Relaxed structures: In0.1875Al0.125Ga0.6875As/Al0.625Ga0.375As0.8125Sb0.1875 on GaAs(001)

Each layer is strained to the substrate's lattice, and an alloy is one quasirandom cell.

Bulk Al0.625Ga0.375As0.8125Sb0.1875, strained in its (001) plane (10 Al, 13 As, 6 Ga and 3 Sb atoms), relaxed in r2SCAN+rVV10:
32
Lattice="7.9917 0 0 0 7.9917 0 0 0 11.6882" pbc="T T T"
Al 3.905 0.006 0.624
Al 0.109 0.102 0.73
Ga 3.991 3.972 0.711
Al 0.001 3.903 0.813
As 2.044 0.039 2.202
Sb 5.966 0.029 2.198
As 5.959 3.946 2.194
As 2.031 3.961 2.195
Ga 5.9 5.895 3.648
Ga 2.077 5.988 3.578
Al 2.021 2.006 3.683
Al 5.981 2.089 3.776
As 0.024 2.016 5.145
As 3.978 2.013 5.142
Sb 0.009 5.987 5.134
As 3.974 5.974 5.13
Ga 3.995 0.014 6.546
Ga 3.979 3.978 6.57
Al 7.99 0.103 6.663
Ga 0.014 3.921 6.669
As 2.033 0.032 8.035
As 5.956 0.033 8.035
As 2.032 3.963 8.035
As 5.959 3.965 8.032
Al 2.092 5.978 9.39
Al 5.895 5.992 9.409
Al 2.02 2.014 9.494
Al 5.972 2 9.512
As 0.014 2.024 10.923
As 3.982 2.011 10.931
Sb 0.01 5.976 10.932
As 3.98 5.969 10.931

A superlattice of the two layers (17 Al, 43 As, 26 Ga, 5 In and 5 Sb atoms), relaxed in r2SCAN:
96
Lattice="7.9917 0 0 0 7.9917 0 0 0 34.9688" pbc="T T T"
In 3.997 7.973 0.719
In 7.99 0.103 0.797
Ga 0.03 3.93 0.789
Ga 3.968 4.005 0.756
As 1.994 3.981 2.224
As 6.001 3.982 2.174
As 2.019 0.009 2.388
As 5.972 0.01 2.385
Ga 2.002 2.04 3.719
Ga 5.991 2.052 3.7
Ga 1.974 5.947 3.691
Ga 6.018 5.937 3.674
As 4 5.888 5.049
As 7.988 2.004 5.139
As 4.001 2.098 5.093
As 7.987 5.984 5.142
Ga 0.001 3.994 6.556
Ga 3.997 4.005 6.569
In 3.998 7.976 6.582
Al 7.99 7.989 6.579
As 1.995 3.989 7.97
As 5.998 3.997 7.969
As 1.899 7.986 8.107
As 6.091 7.988 8.106
Al 1.983 2.04 9.446
Ga 6.01 2.046 9.444
Ga 1.98 5.936 9.446
Ga 6.011 5.943 9.444
As 3.998 2.086 10.83
As 3.999 5.907 10.83
As 0.001 2.104 10.865
As 7.988 5.888 10.866
Ga 4.007 3.997 12.345
In 3.999 0.001 12.371
Ga 7.979 3.997 12.38
In 7.991 7.99 12.374
As 2.004 3.998 13.766
As 5.987 4 13.816
As 2 7.988 13.994
As 5.994 7.987 14.001
Ga 5.999 2.041 15.307
Ga 1.992 2.066 15.267
Ga 2.004 5.923 15.282
Ga 5.992 5.949 15.324
As 0.021 2.047 16.721
As 3.976 2.042 16.684
As 0.023 5.942 16.719
As 3.977 5.943 16.726
Al 3.899 0.017 18.041
Al 0.105 7.985 18.061
Al 0.007 4 18.201
Ga 3.991 3.97 18.178
As 2.014 0.023 19.579
Sb 5.986 0.017 19.572
As 2.011 3.977 19.61
As 5.982 3.966 19.605
Ga 2.077 5.996 20.983
Al 1.993 1.999 21.057
Al 6.005 2.084 21.148
Ga 5.892 5.904 21.054
As 0.023 2.016 22.541
As 3.978 2.011 22.49
Sb 0.006 5.995 22.529
As 3.97 5.98 22.528
Ga 3.994 0.027 23.919
Ga 3.978 3.968 23.943
Al 7.99 0.106 24.049
Ga 0.015 3.926 24.054
As 2.035 0.034 25.406
As 5.953 0.036 25.405
As 2.034 3.961 25.415
As 5.957 3.963 25.411
Al 2.093 5.985 26.759
Al 5.893 5.999 26.775
Al 2.018 2.006 26.864
Al 5.973 1.995 26.88
As 0.013 2.009 28.287
As 3.983 1.997 28.29
Sb 0.008 5.993 28.298
As 3.981 5.981 28.292
Al 3.912 0.007 29.689
Ga 3.992 3.97 29.728
Al 0.108 0.107 29.809
Al 0.001 3.9 29.834
As 5.957 3.939 31.197
As 2.033 3.954 31.195
As 2.054 0.043 31.272
Sb 5.961 0.037 31.284
Ga 2.079 5.957 32.597
Al 2.036 2.039 32.724
Ga 5.894 5.859 32.676
Al 5.966 2.131 32.826
As 0.03 2.115 34.142
Sb 0.013 5.918 34.142
As 3.967 5.879 34.145
As 3.972 2.11 34.208
